Relaxed crystal structures

MgBeTe2 (I-42d), relaxed in HSE06+D3:
{"group": "I-42d", "cell": {"a": 6.047, "c": 11.431}, "sites": [["Mg", "4a", 0, 0, 0], ["Be", "4b", 0, 0, 0.5], ["Te", "8d", 0.2957, 0.25, 0.125]]}

HgBeTe2 (I-42d), relaxed in HSE06+D3:
{"group": "I-42d", "cell": {"a": 6.041, "c": 11.612}, "sites": [["Hg", "4a", 0, 0, 0], ["Be", "4b", 0, 0, 0.5], ["Te", "8d", 0.3032, 0.25, 0.125]]}

CuHgTe2 (I-42d), relaxed in HSE06+D3:
{"group": "I-42d", "cell": {"a": 6.069, "c": 12.143}, "sites": [["Cu", "4a", 0, 0, 0], ["Hg", "4b", 0, 0, 0.5], ["Te", "8d", 0.213, 0.25, 0.125]]}
